Relaxed point defects in Ag2HgSnTe2Se2 (C2)

Each is one defect in a periodic cell, named by the atoms that it adds and removes. Nearby atoms may have rearranged, and its site needn't be the most stable one. Unless it was free, the lattice is the bulk crystal's, which may come from another functional.

One Hg vacancy (Ag12Hg5Se12Sn6Te12), relaxed in r2SCAN+rVV10:
47
Lattice="8.8404 0 -8.7542 -0.155 6.1391 -13.2873 0.31 0 26.5746" pbc="T T T"
Se 8.518 4.839 -15.63
Ag 6.672 3.787 -11.27
Se 4.331 4.829 -11.05
Ag 8.841 0.096 -8.626
Ag 4.155 6.092 -8.507
Te 6.664 1.752 -7.97
Ag 2.095 3.968 -6.715
Se 8.703 4.602 -6.739
Se 4.557 4.602 -6.392
Te 6.596 1.752 -5.162
Te 2.142 1.771 -4.696
Sn 8.799 0.005 -4.569
Ag 4.42 0.096 -4.505
Ag 0.005 6.038 -4.456
Se 4.275 4.728 -2.257
Hg 2.21 2.84 -2.189
Se 0.145 4.728 -2.121
Ag 6.588 3.787 -1.861
Te 6.793 1.633 -0.162
Sn 4.47 0.092 0.061
Ag 4.416 6.038 0.079
Te 2.278 1.771 0.319
Hg 6.933 3.068 2.239
Ag 2.326 3.968 2.338
Se 8.943 4.895 2.319
Se 4.742 4.839 2.499
Ag 0.265 6.092 4.13
Te 2.214 1.668 4.205
Te 6.676 1.546 4.543
Hg 2.112 2.988 6.628
Ag 6.785 3.287 6.722
Se 4.452 4.546 6.71
Se 0.09 4.829 6.673
Sn 4.561 0.028 8.884
Te 6.895 1.546 8.9
Te 2.308 1.666 9.041
Ag 2.365 3.574 11.099
Se 4.628 4.895 11.124
Hg 6.637 3.068 11.204
Te 2.422 1.666 13.157
Sn 0.169 0.028 13.314
Te 6.778 1.633 13.605
Se 0.278 4.546 15.487
Hg 2.618 2.988 15.569
Sn 4.771 0.005 18.012
Te 2.516 1.668 17.993
Sn 0.26 0.092 22.137
